Relaxed structures from a DFT study of an O dangling bond (backed by two Al) near the interface of amorphous Al2O3 on monolayer MoS2

They can include metastable forms and reference structures, such as a clean host or a free molecule. Learned potentials proposed many of the starting structures, and made any amorphous part.

A periodic cell (Al120H15Mo32O188S64, charge -1), relaxed in HSE06+D3(BJ):
419
Lattice="12.6898 10.9897 0 -12.6898 10.9897 0 0 0 19.6064" pbc="T T T"
S 0.452 1.7 1.645
S -4.292 4.431 1.589
S -1.11 4.431 1.585
S 2.053 4.426 1.611
S -5.875 7.178 1.601
S -2.714 7.19 1.59
S 0.473 7.177 1.571
S 3.653 7.164 1.585
S 6.814 7.168 1.6
S -10.616 9.916 1.596
S -7.448 9.924 1.596
S -4.289 9.932 1.607
S -1.15 9.928 1.607
S 2.069 9.919 1.595
S 5.235 9.92 1.588
S 8.398 9.92 1.591
S -9.037 12.676 1.592
S -5.868 12.675 1.607
S -2.71 12.675 1.609
S 3.645 12.678 1.59
S 6.813 12.674 1.589
S 9.984 12.672 1.592
S -7.458 15.412 1.6
S -4.289 15.411 1.604
S -1.114 15.413 1.599
S 2.048 15.414 1.616
S 5.226 15.417 1.594
S -2.713 18.168 1.592
S 0.473 18.159 1.575
S 3.655 18.155 1.587
S -1.146 20.91 1.6
S 0.446 12.694 1.654
Mo -2.701 3.522 3.125
Mo 3.642 3.512 3.14
Mo -4.288 6.258 3.13
Mo -1.116 6.269 3.111
Mo 2.058 6.266 3.122
Mo 5.227 6.251 3.137
Mo -9.031 8.993 3.125
Mo -5.868 9.011 3.142
Mo -2.711 9.012 3.148
Mo 0.455 9.004 3.112
Mo 3.655 8.994 3.122
Mo 6.817 9.007 3.132
Mo 9.978 9.009 3.139
Mo 11.563 11.749 3.137
Mo -10.627 11.761 3.124
Mo -7.458 11.757 3.135
Mo -1.131 11.754 3.148
Mo 2.06 11.762 3.126
Mo 5.227 11.755 3.126
Mo 8.395 11.753 3.126
Mo -5.876 14.501 3.149
Mo -2.7 14.506 3.147
Mo 3.642 14.502 3.139
Mo 6.813 14.503 3.132
Mo -4.289 17.243 3.134
Mo 5.229 17.242 3.137
Mo -1.115 17.254 3.118
Mo 2.061 17.254 3.126
Mo 0.456 19.99 3.111
Mo 0.466 3.532 3.157
Mo -4.289 11.758 3.153
Mo 0.466 14.523 3.169
S -10.641 9.904 4.617
S 2.048 9.904 4.619
S 0.468 1.681 4.673
S -4.285 4.425 4.67
S 2.06 4.448 4.678
S -1.125 4.463 4.654
S -5.871 7.173 4.673
S -2.696 7.173 4.663
S 0.468 7.18 4.654
S 3.64 7.172 4.669
S 6.814 7.174 4.671
S -7.46 9.924 4.674
S -4.289 9.927 4.694
S -1.113 9.918 4.676
S 5.228 9.923 4.666
S 8.397 9.927 4.676
S -9.046 12.664 4.663
S -5.879 12.67 4.69
S -2.702 12.678 4.689
S 0.47 12.671 4.683
S 3.645 12.663 4.661
S 6.811 12.67 4.668
S 9.981 12.679 4.656
S -7.466 15.413 4.682
S -4.286 15.417 4.688
S 2.066 15.438 4.685
S 5.23 15.411 4.676
S -1.123 15.453 4.672
S -2.697 18.164 4.663
S 0.47 18.169 4.657
S 3.645 18.161 4.672
S -1.114 20.906 4.668
H -10.746 10.63 6.604
H 1.907 10.654 6.617
H -4.392 7.022 6.787
H -4.359 17.949 6.758
H 9.027 12.99 7.08
O -1.315 3.502 7.338
H 3.19 13.302 7.325
O -1.21 14.436 7.324
O 2.219 2.624 7.378
H -9.498 13.306 7.352
O 2.236 13.611 7.369
O -10.449 10.895 7.482
O 2.227 10.911 7.489
O -2.133 9.119 7.642
O -1.047 6.56 7.691
O -4.19 6.899 7.721
O -1.028 17.528 7.68
O -4.178 17.867 7.701
O -2.13 20.097 7.655
O -0.366 0.631 7.842
O -0.38 11.647 7.831
O -3.351 12.596 7.767
O -8.027 13.028 7.785
O 4.733 13.032 7.798
O 0.73 8.887 7.858
O 9.437 12.631 7.867
O 0.744 19.866 7.865
Al -1.697 12.944 8.037
O -6.105 15.574 7.984
O 6.621 15.562 8.002
O 3.831 4.794 8.105
Al -0.69 4.878 8.128
O 1.062 5.335 8.062
Al -0.656 15.831 8.111
O 3.834 15.763 8.134
O 1.092 16.324 8.078
Al 1.311 1.307 8.247
Al -1.458 2.022 8.176
Al -2.46 7.54 8.183
Al -0.711 9.891 8.209
Al -2.447 18.498 8.169
Al -0.699 20.842 8.227
Al 0.75 7.139 8.296
O 2.712 7.577 8.31
Al 1.276 12.333 8.261
Al 0.765 18.11 8.303
O 2.716 18.554 8.335
O -8.192 9.885 8.429
O 4.542 9.91 8.425
Al -7.462 14.591 8.397
Al 5.238 14.602 8.419
Al 2.193 4.058 8.472
Al -10.19 9.364 8.483
Al 2.475 9.378 8.469
Al 2.167 15.002 8.534
Al -5.59 6.082 8.608
O -7.1 7.134 8.588
O 5.597 7.147 8.575
Al -5.588 17.066 8.587
Al -7.592 11.598 8.704
Al 5.156 11.607 8.71
Al 3.942 6.42 8.763
Al 3.935 17.387 8.783
O -5.937 12.043 9.137
O 6.831 12.066 9.148
O 0.471 2.752 9.228
Al -4.186 12.377 9.237
O 0.618 13.833 9.256
Al -7.202 8.729 9.365
Al 5.5 8.737 9.36
Al 8.552 12.393 9.41
O -10.358 12.086 9.681
O 2.357 12.083 9.678
O -1.102 15.806 9.836
O -1.844 1.924 9.931
O -1.121 4.819 9.857
O -2.59 7.2 9.884
O -1.732 12.908 9.874
O -2.582 18.178 9.873
O 0.227 7.305 10
O -0.68 9.904 9.995
O 0.226 18.295 10.002
O -0.675 20.892 10.01
O 2.619 3.759 10.155
O -5.835 9.356 10.22
O 6.864 9.359 10.228
O -10.555 9.646 10.246
O 2.149 9.637 10.238
O 9.359 11.016 10.155
O -3.348 11.068 10.151
O -7.447 14.374 10.185
O 5.301 14.396 10.213
O 2.702 14.737 10.202
O -5.102 6.191 10.308
O -5.096 17.177 10.282
O 3.69 6.164 10.52
O -7.872 11.508 10.514
O 4.86 11.526 10.518
O 3.711 17.152 10.547
O -4.674 13.541 10.563
O 8.04 13.566 10.639
Al -0.844 14.234 10.609
Al 1.613 2.389 10.658
Al -0.901 3.257 10.67
Al -1.167 6.396 10.742
Al 1.677 13.38 10.685
Al -1.159 17.362 10.727
Al -1.478 11.308 10.763
Al 11.208 11.275 10.807
Al -6.462 12.9 10.824
O -8.065 8.573 10.889
O 4.634 8.573 10.88
Al 0.555 8.852 10.892
Al 3.121 11.111 10.945
Al 6.226 12.917 10.86
Al 0.564 19.824 10.903
Al -4.48 10.129 11.032
Al -9.59 11.117 10.96
Al 3.997 4.45 11.095
Al 8.218 10.093 11.063
Al 4.033 15.449 11.133
Al -3.761 7.142 11.295
Al -3.75 18.107 11.282
O 0.118 0.947 11.397
O 0.165 11.906 11.389
Al 3.403 7.566 11.623
Al 3.409 18.55 11.642
Al -7.076 9.969 11.718
Al 5.627 9.966 11.721
O 0.499 3.254 11.837
Al -5.84 5.608 11.784
O -3.554 8.841 11.786
O 9.157 8.814 11.793
O 0.519 14.227 11.846
Al -5.838 16.578 11.751
O -2.119 3.531 12.021
O -5.649 11.174 11.965
O 7.069 11.173 11.98
Al -3.829 14.081 11.972
O -2.108 14.493 11.975
O -2.456 6.231 12.091
O 1.744 7.935 12.128
O -10.093 12.656 12.146
Al 8.859 14.115 12.063
O -2.443 17.202 12.078
O 1.746 18.912 12.132
O -0.128 5.703 12.243
O 2.635 12.651 12.167
O -0.117 16.683 12.237
O 5.327 4.968 12.265
O -0.656 8.414 12.297
O 5.336 15.967 12.31
O -0.644 19.413 12.313
O -8.805 10.333 12.429
O 3.904 10.334 12.42
O -2.039 10.833 12.465
O 10.628 10.822 12.489
O 2.875 4.387 12.629
O -6.806 13.274 12.589
O 5.901 13.276 12.62
O -4.954 15.285 12.623
O -4.963 4.319 12.671
O -4.94 6.797 12.728
O 7.753 6.777 12.699
O 2.885 15.382 12.661
Al 0.748 1.552 12.913
Al -2.175 9.119 12.94
Al 0.752 12.535 12.905
Al -1.732 15.889 13.043
Al -2.169 20.091 12.965
Al 1.005 4.441 13.088
Al -1.731 4.941 13.072
Al 0.446 7.176 13.113
O -3.853 12.789 13.149
Al 1.009 15.422 13.092
Al 0.443 18.154 13.117
O -6.484 9.037 13.153
O 6.22 9.036 13.153
O 8.844 12.794 13.194
O 4.005 7.146 13.302
O 4 18.137 13.323
Al -5.588 12.246 13.568
Al 7.107 12.245 13.6
Al -9.487 13.707 13.604
Al 3.207 13.708 13.628
Al -6.585 14.799 13.643
Al -2.356 12.045 13.666
Al 10.335 12.033 13.701
Al 6.105 14.807 13.685
O -11.28 11.036 13.792
O 1.42 11.035 13.795
Al -9.547 10.844 13.872
Al 3.153 10.852 13.86
Al 3.389 5.605 13.989
Al 3.383 16.596 14.013
Al -4.546 16.692 14.048
O -0.683 1.556 14.086
O 1.479 2.868 14.13
Al -4.554 5.727 14.082
O 1.557 5.89 14.123
Al -7.778 8.428 14.136
Al 4.915 8.425 14.126
O -0.679 12.541 14.08
O 1.484 13.852 14.141
O 1.548 16.879 14.138
O -0.499 4.355 14.296
O -3.031 4.796 14.291
O -0.5 15.336 14.288
O -3.028 15.764 14.268
O 4.352 3.888 14.45
O -3.208 8.674 14.41
O 9.475 8.677 14.422
O 4.36 14.872 14.48
O -8.949 12.301 14.647
O -0.602 7.161 14.652
Al -5.192 9.16 14.705
Al 7.501 9.154 14.721
O 3.753 12.297 14.661
O -0.608 18.153 14.655
O -5.728 10.917 14.755
O 6.963 10.913 14.774
O -5.795 13.607 14.778
O 6.903 13.609 14.808
O -6.101 16.232 14.755
O 6.587 16.241 14.793
O -9.017 9.521 14.929
O 3.674 9.519 14.915
O -0.954 9.773 14.941
O -0.961 20.765 14.949
Al -12.414 10.964 15.113
Al 0.273 10.972 15.103
O -2.9 11.435 15.175
O 9.787 11.43 15.206
Al -0.087 2.844 15.376
Al -0.085 13.829 15.371
O -6.65 8.257 15.457
O 6.038 8.255 15.453
Al 0.074 5.655 15.641
Al 0.071 16.639 15.636
O -4.183 17.553 15.647
O -4.183 6.573 15.679
Al -2.517 7.128 15.711
Al -2.518 18.111 15.703
O 3.65 5.861 15.786
O 3.646 16.848 15.806
Al -2.756 4.354 16.014
Al -0.14 8.4 15.977
Al -2.636 9.804 15.97
Al 10.05 9.799 15.994
Al -2.756 15.337 15.992
Al -0.143 19.383 15.984
O -1.871 2.825 16.223
Al 4.454 4.337 16.203
O 1.169 9.644 16.21
O -1.869 13.812 16.21
Al 4.452 15.326 16.233
O 1.169 20.628 16.202
O 0.524 1.313 16.26
O 0.524 12.301 16.258
O -1.656 5.674 16.38
O -4.427 9.635 16.372
O 8.261 9.628 16.391
Al -8.587 12.441 16.39
Al 4.104 12.438 16.404
O -1.661 16.657 16.369
O 0.697 4.129 16.46
Al -9.791 9.541 16.503
Al 2.902 9.542 16.491
Al -5.641 13.752 16.537
O 0.694 15.116 16.459
Al -5.56 16.504 16.53
Al -5.561 5.518 16.563
O 0.983 7.018 16.585
Al -5.598 11.023 16.588
Al 7.091 11.019 16.61
Al -2.822 12.389 16.641
Al 7.05 13.751 16.568
O 0.975 18.005 16.593
O -1.792 8.349 16.742
Al 9.871 12.389 16.669
O -4.328 15.126 16.735
O -1.797 19.329 16.746
O 3.385 3.031 16.798
O -4.325 4.141 16.764
O -6.931 12.313 16.844
O 3.384 14.016 16.817
O 5.76 12.311 16.865
O -6.751 15.086 17.003
O 5.938 15.086 17.034
Al 2.653 6.626 17.078
Al -7.092 8.086 17.145
Al 5.599 8.08 17.14
O -4.511 12.438 17.099
O 8.181 12.436 17.125
Al 2.644 17.613 17.094
O -9.657 11.208 17.195
O 3.034 11.201 17.199
O -9.032 8.145 17.296
O 3.663 8.145 17.285
O -2.111 10.995 17.448
O 10.582 10.991 17.472
Al 1.998 3.844 17.591
O -6.335 6.664 17.631
O 6.362 6.657 17.61
Al 1.987 14.825 17.598
O -6.713 9.79 17.653
O 5.976 9.783 17.66
Al -11.301 11.8 17.679
Al 1.382 11.785 17.676
H -1.346 10.869 18.031
H 11.352 10.861 18.049
O 2.625 5.315 18.186
O 2.615 16.296 18.196
H -7.194 10.219 18.363
H 5.478 10.21 18.36
O 1.568 2.388 18.551
O 1.555 13.365 18.551
O -12.317 10.861 18.695
O 0.365 10.862 18.707
H 0.602 10.031 19.111
H 0.644 21.074 19.178
H 1.072 2.394 19.384
H 1.06 13.365 19.386
